Relaxed surfaces of SbHf10Ge4Si8Te (Pmmn)

Miller indices refer to the conventional cell with roughly a = 3.7 Å, b = 3.7 Å, c = 63.1 Å. A slab's termination, or an adsorbate's site, needn't be the most stable one. Unless it was free, the lattice is the bulk crystal's, which may come from another functional.

A (001) slab (8 Ge, 20 Hf, 2 Sb, 16 Si and 2 Te atoms), relaxed in r2SCAN:
48
Lattice="3.721 0 0 0 3.7189 0 0 0 74.8532" pbc="T T F"
Te 0 0 7.49
Hf 1.861 1.859 8.86
Ge 1.861 0 10.97
Ge 0 1.859 10.979
Hf 0 0 13.159
Si 1.861 1.859 13.93
Si 1.861 0 15.466
Hf 0 1.859 16.113
Hf 1.861 0 18.164
Si 0 1.859 18.816
Si 0 0 20.367
Hf 1.861 1.859 21.016
Hf 0 0 23.063
Si 1.861 1.859 23.713
Si 0 1.859 25.264
Hf 1.861 0 25.915
Hf 0 1.859 27.964
Si 1.861 0 28.615
Si 0 0 30.151
Hf 1.861 1.859 30.908
Ge 1.861 0 33.115
Ge 0 1.859 33.1
Hf 0 0 35.229
Sb 1.861 1.859 36.476
Sb 0 0 38.377
Hf 1.861 1.859 39.624
Ge 0 1.859 41.738
Ge 1.861 0 41.753
Hf 0 0 43.945
Si 1.861 1.859 44.702
Si 0 1.859 46.238
Hf 1.861 0 46.889
Hf 0 1.859 48.939
Si 1.861 0 49.589
Si 0 0 51.14
Hf 1.861 1.859 51.79
Hf 0 0 53.837
Si 1.861 1.859 54.487
Si 1.861 0 56.037
Hf 0 1.859 56.689
Hf 1.861 0 58.74
Si 0 1.859 59.388
Si 0 0 60.923
Hf 1.861 1.859 61.694
Ge 1.861 0 63.874
Ge 0 1.859 63.884
Hf 0 0 65.994
Te 1.861 1.859 67.364

A (111) slab (32 Ge, 80 Hf, 8 Sb, 64 Si and 8 Te atoms), relaxed in r2SCAN with the first 73 atoms held:
192
Lattice="5.2608 0 0 2.6319 63.271 0 0 0 25.3872" pbc="T T F"
Hf 1.313 21.13 10.709
Si 3.943 21.775 10.736
Si 2.629 55.785 10.835
Ge 1.313 26.26 10.922
Ge 3.943 26.264 10.923
Hf 5.259 56.54 10.866
Hf 2.629 60.857 11.046
Sb 5.259 62.104 11.098
Sb 5.258 0.73 11.176
Hf 2.627 1.977 11.228
Hf 5.258 6.293 11.408
Si 2.627 7.049 11.439
Ge 3.943 36.573 11.352
Ge 6.574 36.569 11.351
Si 6.574 41.058 11.538
Hf 3.943 41.703 11.565
Si 5.258 13.48 11.707
Hf 2.627 14.132 11.734
Hf 6.574 43.752 11.65
Si 3.943 44.406 11.678
Hf 5.258 16.176 11.819
Si 2.627 16.827 11.846
Si 3.943 50.845 11.945
Hf 6.574 51.499 11.973
Si 5.258 23.255 12.114
Hf 2.627 24.028 12.146
Hf 3.943 53.545 12.058
Si 6.574 54.195 12.085
Hf 5.258 28.321 12.325
Ge 3.943 58.676 12.271
Ge 6.574 58.691 12.272
Te 2.627 29.682 12.381
Te 5.258 33.042 12.521
Ge 1.311 4.033 12.63
Ge 3.942 4.048 12.631
Hf 2.627 34.403 12.578
Si 1.311 8.529 12.817
Hf 3.942 9.18 12.844
Hf 5.258 38.696 12.756
Si 2.627 39.47 12.788
Hf 1.311 11.225 12.93
Si 3.942 11.879 12.957
Si 5.258 45.898 13.056
Hf 2.627 46.548 13.083
Si 3.942 18.318 13.225
Hf 5.258 48.592 13.168
Si 2.627 49.244 13.195
Hf 1.311 18.973 13.252
Hf 3.942 21.021 13.337
Si 1.311 21.666 13.364
Si 5.258 55.676 13.463
Hf 2.627 56.431 13.494
Ge 1.311 26.155 13.551
Ge 3.942 26.151 13.551
Hf 5.258 60.748 13.674
Sb 2.627 61.995 13.726
Sb 2.626 0.62 13.805
Hf 5.256 1.867 13.857
Hf 2.626 6.184 14.036
Ge 3.942 36.46 13.98
Ge 6.572 36.464 13.98
Si 5.256 6.939 14.068
Si 3.942 40.949 14.166
Hf 6.572 41.594 14.193
Si 2.626 13.371 14.335
Hf 3.942 43.642 14.278
Si 6.572 44.297 14.306
Hf 5.256 14.023 14.362
Hf 2.626 16.067 14.447
Si 5.256 16.717 14.474
Si 6.572 50.735 14.574
Hf 3.942 51.39 14.601
Hf 6.572 53.435 14.686
Si 1.355 8.748 7.473
Si 2.626 39.772 7.48
Si 4.006 12.092 7.596
Si 5.204 46.134 7.683
Hf 3.927 9.432 7.768
Hf 1.315 11.406 7.826
Hf 5.256 38.989 7.763
Si 2.679 49.458 7.823
Si 3.887 18.564 7.854
Sb 2.64 1.814 7.986
Si 1.278 21.888 7.988
Hf 2.644 46.796 7.979
Hf 1.319 19.222 8.147
Hf 5.239 48.773 8.062
Si 5.264 55.795 8.113
Sb 2.614 62.099 8.087
Hf 3.95 21.209 8.213
Ge 1.516 25.945 8.335
Ge 4.084 26.44 8.329
Hf 2.633 56.567 8.422
Si 5.225 7.17 8.636
Ge 3.982 36.665 8.64
Hf 5.234 61.009 8.575
Hf 5.267 1.92 8.716
Ge 6.584 36.687 8.723
Si 3.978 41.277 8.696
Si 2.618 13.662 8.829
Si 6.607 44.474 8.788
Hf 2.593 6.539 8.91
Si 5.275 16.897 8.967
Hf 6.604 41.761 9.004
Hf 3.981 43.958 9.073
Si 6.537 51.017 9.063
Hf 5.247 14.174 9.155
Hf 2.646 16.357 9.241
Si 2.64 23.434 9.242
Si 3.902 54.218 9.225
Hf 3.901 51.514 9.389
Ge 3.917 58.77 9.43
Hf 6.536 53.699 9.495
Hf 5.253 24.026 9.551
Te 5.286 29.619 9.62
Ge 6.566 58.764 9.594
Ge 3.902 4.168 9.77
Hf 2.655 28.345 9.76
Te 2.629 33.288 9.806
Ge 1.3 4.167 9.871
Hf 5.266 34.535 10.042
Hf 1.332 9.31 10.24
Hf 2.633 38.867 10.164
Si 5.232 39.621 10.23
Si 3.984 8.623 10.253
Hf 3.961 11.346 10.314
Si 1.355 12.028 10.363
Si 2.591 45.985 10.461
Hf 5.238 46.655 10.463
Si 1.283 18.402 10.626
Hf 3.939 19.061 10.632
Hf 2.646 48.705 10.55
Si 5.293 49.374 10.603
Si 2.658 23.08 14.681
Hf 5.257 23.859 14.735
Si 3.919 54.11 14.669
Ge 3.921 58.524 14.888
Hf 2.631 28.184 14.958
Te 5.258 29.655 14.995
Ge 6.578 58.511 14.969
Te 2.608 32.841 15.129
Ge 1.29 3.977 15.237
Ge 3.929 3.964 15.239
Hf 5.241 34.342 15.205
Hf 1.357 9.014 15.41
Hf 2.585 38.706 15.361
Hf 3.989 11.197 15.515
Si 5.209 39.365 15.601
Si 3.995 8.482 15.664
Hf 5.234 46.373 15.663
Si 1.353 11.706 15.839
Hf 3.892 18.764 15.834
Hf 2.654 48.557 15.754
Hf 1.281 20.944 15.894
Si 2.605 45.831 15.931
Si 1.267 18.236 16.118
Si 5.283 49.073 16.071
Hf 5.309 56.225 16.068
Si 3.91 21.439 16.211
Ge 1.305 25.973 16.237
Ge 3.937 25.976 16.241
Si 2.676 55.565 16.288
Hf 2.538 60.543 16.265
Hf 2.594 1.832 16.427
Sb 5.222 61.994 16.458
Hf 5.242 6.113 16.591
Ge 3.92 36.523 16.559
Ge 6.511 36.531 16.615
Hf 3.903 41.532 16.685
Si 2.608 6.95 16.79
Hf 6.553 43.511 16.78
Hf 2.649 13.941 16.869
Hf 5.236 15.918 16.947
Si 6.577 40.841 16.916
Si 5.21 13.254 17.092
Si 3.983 44.173 17.055
Hf 6.592 51.323 17.102
Hf 3.975 53.302 17.149
Si 2.673 16.585 17.233
Hf 2.636 23.712 17.159
Hf 5.258 28.096 17.257
Si 3.899 50.634 17.322
Ge 4.72 59.258 17.316
Si 5.278 22.926 17.432
Sb 5.228 1.36 17.528
Hf 2.575 34.306 17.454
Si 6.558 53.962 17.454
Ge 6.871 58.095 17.59
Ge 1.334 3.976 17.819
Ge 3.924 3.977 17.844
Te 2.626 28.929 18.034
Te 5.208 33.474 18.209

A (113) slab (32 Ge, 80 Hf, 8 Sb, 64 Si and 8 Te atoms), relaxed in r2SCAN with the first 72 atoms held:
192
Lattice="5.2608 0 0 2.6349 63.707 0 0 0 25.6602" pbc="T T F"
Hf 2.626 15.305 10.947
Ge 1.311 25.433 10.886
Ge 3.942 25.429 10.886
Si 5.256 15.951 11.028
Hf 5.258 37.997 11.129
Si 2.627 38.765 11.225
Si 3.94 7.602 11.311
Si 3.943 50.171 11.323
Hf 2.629 60.223 11.253
Hf 1.31 8.248 11.392
Hf 6.574 50.821 11.405
Sb 5.259 61.462 11.407
Hf 3.94 10.279 11.645
Sb 2.629 63.346 11.643
Si 1.31 10.929 11.727
Hf 3.943 52.852 11.658
Si 6.574 53.499 11.739
Hf 2.624 0.877 11.797
Si 2.626 22.335 11.825
Hf 5.256 23.103 11.921
Si 5.258 45.149 12.022
Hf 2.627 45.795 12.103
Ge 3.942 35.667 12.164
Ge 6.572 35.671 12.164
Hf 5.255 5.164 12.332
Ge 3.943 57.949 12.294
Ge 6.574 57.964 12.296
Si 2.624 5.914 12.426
Hf 5.258 47.825 12.356
Si 2.627 48.473 12.437
Si 1.31 17.324 12.525
Hf 2.626 27.367 12.453
Hf 3.94 17.974 12.606
Te 5.256 28.719 12.622
Si 3.942 40.126 12.72
Hf 6.572 40.766 12.8
Hf 1.31 20.008 12.86
Si 3.94 20.649 12.94
Te 2.626 32.056 13.038
Hf 3.942 42.801 13.054
Si 6.572 43.45 13.135
Si 5.255 12.302 13.223
Hf 5.256 33.407 13.207
Si 5.258 54.86 13.234
Hf 2.624 12.949 13.304
Hf 2.627 55.611 13.328
Ge 1.308 2.811 13.364
Ge 3.939 2.826 13.366
Ge 1.31 25.103 13.496
Ge 3.94 25.107 13.496
Hf 5.255 14.98 13.558
Si 2.624 15.625 13.638
Hf 2.626 37.671 13.739
Si 5.256 38.439 13.835
Si 1.308 7.276 13.921
Si 6.572 49.845 13.934
Hf 5.258 59.898 13.863
Hf 3.939 7.922 14.002
Hf 3.942 50.495 14.015
Sb 2.627 61.136 14.018
Hf 1.308 9.953 14.256
Si 3.939 10.603 14.337
Hf 6.572 52.527 14.268
Si 3.942 53.173 14.349
Sb 5.258 63.02 14.253
Hf 5.253 0.551 14.407
Si 5.255 22.009 14.435
Hf 2.624 22.777 14.531
Si 2.626 44.823 14.632
Hf 5.256 45.469 14.713
Ge 3.94 35.346 14.774
Ge 6.571 35.341 14.774
Si 3.895 40.787 7.414
Te 2.609 33.242 7.465
Hf 6.585 41.443 7.762
Si 6.507 44.105 7.811
Si 5.321 12.965 7.882
Si 5.279 55.444 7.933
Hf 3.939 43.402 7.984
Ge 3.894 3.602 8.108
Sb 2.632 0.859 8.176
Hf 2.621 13.607 8.225
Ge 4.568 24.714 8.242
Ge 1.221 3.558 8.307
Si 2.586 16.274 8.288
Ge 1.428 25.923 8.284
Hf 5.238 34.022 8.288
Hf 2.641 56.145 8.323
Si 5.287 39.117 8.438
Hf 5.285 15.569 8.461
Sb 2.637 61.722 8.493
Si 1.313 7.96 8.583
Si 6.604 50.522 8.597
Hf 2.658 38.475 8.66
Hf 5.273 60.532 8.803
Hf 3.898 8.572 8.918
Si 3.912 11.24 8.865
Hf 3.921 51.103 8.91
Si 3.917 53.761 8.9
Hf 1.277 10.643 9.096
Si 5.118 22.412 9.077
Hf 6.552 53.191 9.129
Hf 5.255 1.17 9.23
Si 2.638 45.564 9.169
Hf 2.472 23.408 9.392
Ge 3.94 36.075 9.435
Ge 6.574 36.075 9.433
Hf 5.269 46.047 9.536
Ge 6.583 58.242 9.527
Si 5.198 6.27 9.595
Si 5.243 48.766 9.573
Ge 3.935 58.238 9.607
Hf 2.57 5.57 9.743
Si 3.983 17.715 9.666
Te 2.7 28.895 9.828
Hf 2.609 48.213 9.801
Hf 1.359 18.205 10.027
Hf 5.316 27.651 9.968
Si 1.351 20.919 10.143
Si 6.533 40.429 10.173
Hf 3.924 41.109 10.218
Hf 3.952 20.359 10.322
Te 5.245 32.299 10.436
Hf 6.555 43.136 10.46
Si 2.662 12.6 10.639
Hf 2.612 33.773 10.571
Si 3.899 43.81 10.563
Ge 3.942 3.176 10.699
Hf 5.281 13.265 10.693
Si 2.658 55.127 10.677
Hf 5.26 55.887 10.741
Ge 1.303 3.173 10.816
Ge 6.579 57.602 14.845
Hf 2.623 4.887 14.92
Si 5.224 5.648 14.984
Hf 2.601 47.509 14.967
Si 5.22 48.175 15.021
Ge 3.94 57.598 14.962
Si 3.984 16.965 15.097
Hf 5.27 27.002 15.089
Hf 1.327 17.639 15.2
Te 2.638 28.475 15.224
Hf 3.93 40.416 15.338
Hf 3.959 19.666 15.442
Si 1.35 20.345 15.487
Si 6.531 39.856 15.517
Hf 6.523 42.569 15.633
Hf 2.566 33.124 15.692
Te 5.182 31.879 15.832
Hf 5.273 12.561 15.86
Hf 5.312 55.204 15.917
Si 3.899 43.06 15.994
Ge 1.299 2.533 16.133
Ge 3.948 2.537 16.053
Si 2.639 12.009 16.087
Hf 2.613 14.727 16.125
Si 2.684 54.505 16.065
Ge 1.308 24.7 16.227
Ge 3.942 24.7 16.225
Hf 5.41 37.366 16.268
Hf 2.627 59.605 16.43
Hf 1.33 7.583 16.531
Si 5.245 15.21 16.491
Si 2.764 38.363 16.584
Hf 6.605 50.132 16.564
Hf 3.985 52.203 16.742
Si 3.965 7.014 16.761
Hf 3.962 9.672 16.751
Si 3.97 49.535 16.796
Hf 2.61 0.243 16.857
Hf 5.225 22.3 17
Si 1.278 10.253 17.063
Si 6.57 52.815 17.077
Si 2.595 21.657 17.222
Hf 2.597 45.206 17.199
Sb 2.619 62.759 17.167
Hf 5.241 4.63 17.337
Hf 2.644 26.752 17.372
Ge 6.455 34.852 17.376
Ge 3.314 36.06 17.418
Si 5.297 44.501 17.372
Hf 5.262 47.168 17.435
Ge 6.661 57.217 17.353
Sb 5.25 59.915 17.484
Ge 3.989 57.173 17.552
Si 2.604 5.331 17.727
Hf 3.944 17.372 17.676
Si 1.375 16.67 17.849
Si 2.561 47.809 17.778
Hf 1.297 19.332 17.898
Si 3.987 19.988 18.247
Te 5.273 27.533 18.195

A (114) slab (32 Ge, 80 Hf, 8 Sb, 64 Si and 8 Te atoms), relaxed in r2SCAN with the first 84 atoms held:
192
Lattice="5.2608 0 0 0.006 64.086 0 0 0 25.5632" pbc="T T F"
Si 1.314 50.144 10.785
Ge 3.94 2.74 10.895
Ge 1.31 2.755 10.897
Hf 3.945 50.79 10.892
Hf 5.258 27.313 10.985
Ge 1.313 35.618 11.034
Ge 3.943 35.622 11.034
Si 2.626 12.229 11.141
Hf 3.942 19.944 11.091
Hf 5.261 60.191 11.123
Hf 5.256 12.873 11.248
Si 1.311 20.581 11.197
Te 2.627 28.657 11.208
Hf 1.314 52.81 11.228
Si 2.629 45.098 11.278
Si 3.945 53.452 11.335
Sb 2.63 61.422 11.328
Hf 5.259 45.74 11.385
Si 3.94 7.179 11.633
Hf 2.626 14.891 11.584
Sb 5.261 63.295 11.64
Hf 1.31 7.821 11.74
Si 5.256 15.533 11.69
Hf 2.629 47.759 11.721
Hf 2.624 0.44 11.845
Te 5.258 31.974 11.76
Si 1.313 40.05 11.771
Si 5.259 48.402 11.828
Ge 1.311 25.013 11.935
Ge 3.942 25.009 11.934
Hf 3.943 40.687 11.877
Hf 2.627 33.318 11.984
Hf 3.94 9.841 12.076
Ge 1.314 57.876 12.071
Ge 3.945 57.891 12.074
Si 1.31 10.487 12.184
Hf 1.313 42.71 12.214
Si 3.943 43.355 12.321
Hf 5.255 4.702 12.554
Si 2.624 5.447 12.678
Si 2.626 21.879 12.747
Hf 5.258 37.557 12.689
Si 2.627 38.32 12.816
Hf 5.256 22.643 12.874
Si 2.629 54.752 12.885
Hf 5.259 55.498 13.009
Si 1.31 16.844 13.242
Hf 3.94 17.49 13.349
Si 3.943 49.712 13.379
Ge 1.308 2.308 13.489
Ge 3.939 2.323 13.492
Hf 1.313 50.359 13.487
Hf 2.626 26.882 13.579
Ge 1.311 35.19 13.629
Ge 3.942 35.186 13.628
Si 5.255 11.797 13.735
Hf 1.31 19.512 13.686
Hf 2.629 59.759 13.718
Hf 2.624 12.441 13.842
Si 3.94 20.149 13.792
Te 5.256 28.225 13.803
Hf 3.943 52.378 13.823
Si 5.258 44.666 13.873
Si 1.313 53.02 13.93
Sb 5.259 60.99 13.923
Hf 2.627 45.308 13.98
Si 1.308 6.747 14.228
Hf 5.255 14.459 14.178
Sb 2.629 62.863 14.235
Hf 3.939 7.389 14.335
Si 2.624 15.101 14.285
Hf 5.258 47.327 14.316
Hf 5.253 0.008 14.44
Te 2.626 31.542 14.355
Si 3.942 39.618 14.366
Si 2.627 47.97 14.423
Ge 1.31 24.577 14.529
Ge 3.94 24.581 14.53
Hf 1.311 40.255 14.472
Hf 5.256 32.886 14.579
Hf 1.308 9.409 14.671
Ge 3.943 57.444 14.666
Ge 1.313 57.459 14.669
Si 3.939 10.055 14.779
Si 2.627 39.28 7.588
Si 2.647 55.554 7.613
Hf 5.259 38.466 7.771
Si 1.258 17.742 7.936
Hf 0.013 56.237 8.032
Te 0.036 28.493 8.091
Si 3.984 50.622 8.068
Sb 2.622 0.555 8.211
Hf 3.949 18.358 8.309
Ge 1.217 3.286 8.403
Ge 3.89 3.277 8.352
Si 0.028 12.715 8.433
Ge 3.985 36.047 8.351
Ge 1.325 36.061 8.438
Hf 1.301 51.182 8.413
Sb 0.011 61.79 8.42
Si 3.933 21.024 8.488
Si 1.29 53.836 8.515
Hf 1.346 20.312 8.629
Si 5.234 45.59 8.569
Hf 2.673 27.554 8.702
Hf 3.925 53.261 8.715
Hf 2.643 60.597 8.688
Hf 2.607 13.302 8.782
Si 2.633 15.965 8.831
Si 1.31 7.66 8.924
Hf 2.652 46.177 8.928
Hf 0.01 15.37 9.049
Si 3.981 40.625 8.977
Si 2.629 48.836 8.967
Te 2.632 32.546 9.095
Hf 5.251 48.243 9.181
Hf 5.248 0.829 9.28
Hf 3.894 8.254 9.286
Si 3.912 10.926 9.333
Ge 3.998 25.27 9.307
Hf 1.346 41.069 9.346
Ge 1.321 25.272 9.369
Ge 1.302 58.282 9.357
Ge 3.95 58.272 9.369
Hf 1.275 10.326 9.536
Hf 0.006 33.765 9.479
Si 1.349 43.787 9.452
Hf 3.986 43.246 9.672
Si 5.201 5.92 9.864
Hf 2.571 5.209 9.982
Si 0.042 22.327 9.972
Hf 2.634 38.047 10.136
Hf 2.664 22.957 10.289
Si 5.233 38.788 10.295
Si 0.029 55.123 10.343
Hf 2.63 55.88 10.437
Si 3.916 17.243 10.669
Hf 1.309 17.898 10.759
Hf 3.944 42.301 14.805
Si 1.338 42.957 14.894
Hf 2.624 4.319 15.126
Si 5.224 5.076 15.22
Si 0.021 21.411 15.268
Hf 2.589 37.242 15.274
Hf 2.619 22.152 15.428
Si 5.211 37.872 15.591
Hf 2.682 54.99 15.581
Si 0.053 54.279 15.699
Hf 1.268 16.953 15.891
Hf 3.978 49.873 16.028
Si 3.904 16.413 16.111
Hf 5.247 26.435 16.084
Ge 1.304 1.927 16.194
Ge 3.951 1.917 16.207
Hf 3.907 19.131 16.217
Ge 3.932 34.927 16.194
Si 1.342 49.273 16.23
Ge 1.255 34.929 16.256
Hf 1.359 51.945 16.278
Hf 0.005 59.37 16.284
Hf 0.002 11.956 16.382
Te 2.622 27.654 16.469
Hf 5.244 44.829 16.515
Si 2.625 11.363 16.596
Hf 2.601 14.023 16.636
Si 1.273 19.575 16.586
Si 3.944 52.54 16.639
Si 2.62 44.235 16.732
Hf 1.328 6.938 16.848
Hf 2.646 46.898 16.781
Hf 2.581 32.645 16.862
Hf 3.907 39.887 16.934
Hf 2.617 63.688 16.875
Si 3.963 6.363 17.049
Si 0.019 14.61 16.994
Hf 3.952 9.018 17.15
Ge 3.929 24.138 17.126
Si 1.321 39.175 17.075
Si 5.225 47.484 17.13
Sb 5.248 62.495 17.143
Ge 1.269 24.153 17.212
Ge 1.363 56.922 17.211
Ge 4.036 56.913 17.16
Hf 1.304 41.841 17.254
Sb 2.631 59.645 17.353
Hf 5.24 3.962 17.531
Si 1.269 9.577 17.496
Te 5.217 31.706 17.472
Si 3.995 42.458 17.628
Hf 5.256 21.733 17.792
Si 2.606 4.645 17.95
Si 2.626 20.92 17.975

A (115) slab (32 Ge, 80 Hf, 8 Sb, 64 Si and 8 Te atoms), relaxed in r2SCAN with the first 78 atoms held:
192
Lattice="5.2608 0 0 2.6379 64.57 0 0 0 25.2213" pbc="T T F"
Hf 5.262 34.461 10.655
Si 3.948 41.197 10.713
Hf 3.949 53.968 10.684
Hf 6.578 41.829 10.845
Si 6.58 54.605 10.816
Ge 1.313 3.431 10.916
Ge 3.943 3.416 10.913
Hf 2.635 61.347 10.875
Si 5.261 23.001 10.958
Hf 5.264 48.901 10.973
Hf 2.63 23.759 11.115
Si 2.633 49.539 11.106
Sb 5.265 62.569 11.13
Si 3.945 17.95 11.25
Hf 3.948 43.836 11.262
Hf 1.314 18.591 11.384
Si 6.578 44.477 11.396
Si 2.629 12.887 11.54
Hf 2.632 38.668 11.531
Sb 2.635 64.428 11.516
Hf 5.259 13.526 11.673
Si 5.262 39.426 11.688
Ge 3.949 58.996 11.73
Ge 6.58 59.011 11.733
Hf 2.627 1.08 11.771
Si 3.943 7.822 11.83
Hf 3.945 20.598 11.801
Si 1.314 21.23 11.933
Hf 1.313 8.459 11.962
Hf 5.261 27.966 11.991
Hf 2.629 15.529 12.09
Si 5.259 16.167 12.223
Te 2.63 29.299 12.268
Hf 3.943 10.463 12.379
Ge 3.946 36.266 12.374
Ge 6.577 36.262 12.373
Si 5.264 55.842 12.417
Si 1.313 11.105 12.513
Hf 2.633 56.582 12.571
Hf 5.258 5.309 12.651
Si 6.578 50.786 12.708
Si 2.627 6.05 12.805
Ge 1.314 25.629 12.848
Ge 3.945 25.625 12.847
Hf 3.948 51.428 12.842
Te 5.261 32.592 12.953
Si 2.632 45.724 12.999
Hf 5.262 46.362 13.131
Hf 2.63 33.925 13.231
Si 6.577 40.661 13.289
Hf 6.578 53.432 13.259
Hf 3.946 41.293 13.42
Si 3.948 54.07 13.391
Ge 1.311 2.88 13.489
Ge 3.942 2.895 13.492
Si 2.629 22.465 13.533
Hf 2.632 48.365 13.548
Hf 5.264 60.811 13.451
Hf 5.259 23.223 13.691
Si 5.262 49.004 13.681
Sb 2.633 62.033 13.705
Si 1.313 17.414 13.826
Hf 6.577 43.3 13.838
Hf 3.943 18.055 13.959
Si 3.946 43.941 13.971
Si 5.258 12.352 14.116
Hf 5.261 38.132 14.106
Sb 5.264 63.892 14.092
Hf 2.627 12.99 14.249
Hf 5.256 0.544 14.346
Si 2.63 38.89 14.263
Ge 3.948 58.475 14.308
Ge 6.578 58.46 14.305
Si 1.311 7.286 14.405
Hf 1.313 20.062 14.377
Hf 3.942 7.923 14.538
Si 3.943 20.694 14.508
Hf 2.629 27.43 14.566
Si 6.627 51.895 7.442
Ge 1.929 25.662 7.528
Te 5.259 34.196 7.514
Si 2.633 7.227 7.622
Ge 4.054 26.851 7.713
Si 2.583 46.851 7.733
Hf 5.263 6.4 7.754
Hf 3.934 52.493 7.842
Sb 2.613 62.091 7.78
Si 6.552 41.773 8.032
Hf 5.265 47.418 8.134
Si 3.952 55.154 8.126
Si 2.488 23.312 8.222
Hf 6.539 54.437 8.236
Ge 1.28 3.957 8.251
Ge 3.939 3.964 8.325
Si 5.251 50.083 8.269
Hf 2.628 34.918 8.39
Hf 3.976 42.364 8.408
Hf 2.613 49.48 8.46
Hf 5.238 61.841 8.482
Si 1.271 18.534 8.555
Hf 5.108 24.262 8.597
Si 3.955 45.027 8.557
Sb 2.62 0.405 8.725
Hf 6.589 44.417 8.743
Si 5.286 13.488 8.856
Hf 3.955 19.096 8.935
Si 2.67 40.003 8.905
Si 1.276 8.51 9.064
Hf 5.31 39.337 9.098
Ge 3.9 59.401 9.102
Ge 6.541 59.388 9.115
Hf 5.251 1.611 9.232
Hf 2.608 14.065 9.236
Si 3.979 21.748 9.174
Hf 1.32 21.149 9.305
Si 2.635 16.72 9.375
Hf 3.909 8.944 9.451
Hf 2.69 28.427 9.534
Te 5.335 29.684 9.491
Hf 5.273 16.117 9.575
Si 2.584 56.404 9.65
Si 3.909 11.655 9.665
Ge 3.959 36.88 9.678
Ge 6.582 36.869 9.703
Hf 1.273 11.099 9.86
Hf 5.22 57.023 9.987
Hf 2.626 5.896 10.112
Ge 1.309 26.133 10.24
Si 3.974 51.287 10.156
Si 5.288 6.621 10.296
Ge 3.966 26.137 10.257
Hf 6.582 51.941 10.269
Te 2.63 33.021 10.388
Si 5.216 46.225 10.451
Hf 2.6 46.888 10.539
Hf 5.291 15.003 14.682
Si 2.675 15.666 14.77
Te 5.262 28.87 14.834
Si 2.603 55.27 14.925
Hf 1.309 9.95 14.952
Ge 3.926 35.754 14.964
Ge 6.582 35.758 14.981
Si 3.917 10.604 15.066
Hf 5.266 55.995 15.11
Hf 2.671 4.868 15.234
Hf 6.619 50.792 15.361
Ge 1.309 25.022 15.518
Ge 3.932 25.011 15.544
Si 5.307 5.487 15.571
Hf 2.618 45.774 15.647
Si 3.982 50.236 15.557
Te 2.556 32.207 15.73
Hf 5.202 33.464 15.687
Si 5.257 45.171 15.846
Hf 3.982 52.947 15.771
Hf 6.571 40.742 15.916
Si 3.912 40.143 16.047
Hf 5.283 47.827 15.986
Hf 2.64 60.281 15.989
Ge 1.35 2.503 16.106
Ge 3.991 2.49 16.119
Hf 2.581 22.554 16.123
Si 6.615 53.381 16.157
Si 5.221 21.888 16.316
Hf 3.936 42.795 16.287
Si 2.605 48.403 16.366
Hf 1.302 17.474 16.478
Sb 5.271 61.487 16.496
Hf 2.783 37.629 16.624
Hf 2.653 0.05 16.739
Si 3.936 16.864 16.664
Si 6.62 43.357 16.667
Hf 5.278 12.411 16.762
Hf 3.915 19.527 16.813
Hf 5.263 26.973 16.831
Ge 3.953 57.927 16.896
Hf 1.352 7.455 16.985
Si 2.64 11.808 16.953
Si 5.403 38.579 16.999
Ge 6.611 57.934 16.971
Si 3.939 6.737 17.096
Hf 2.626 14.473 17.087
Si 1.339 20.119 17.189
Hf 3.957 9.398 17.379
Sb 2.655 64.37 17.441
Si 5.309 15.04 17.488
Ge 3.837 35.04 17.508
Hf 2.628 55.491 17.467
Si 5.259 54.664 17.599
Te 2.632 27.695 17.707
Ge 5.963 36.229 17.693
Si 1.264 9.996 17.78
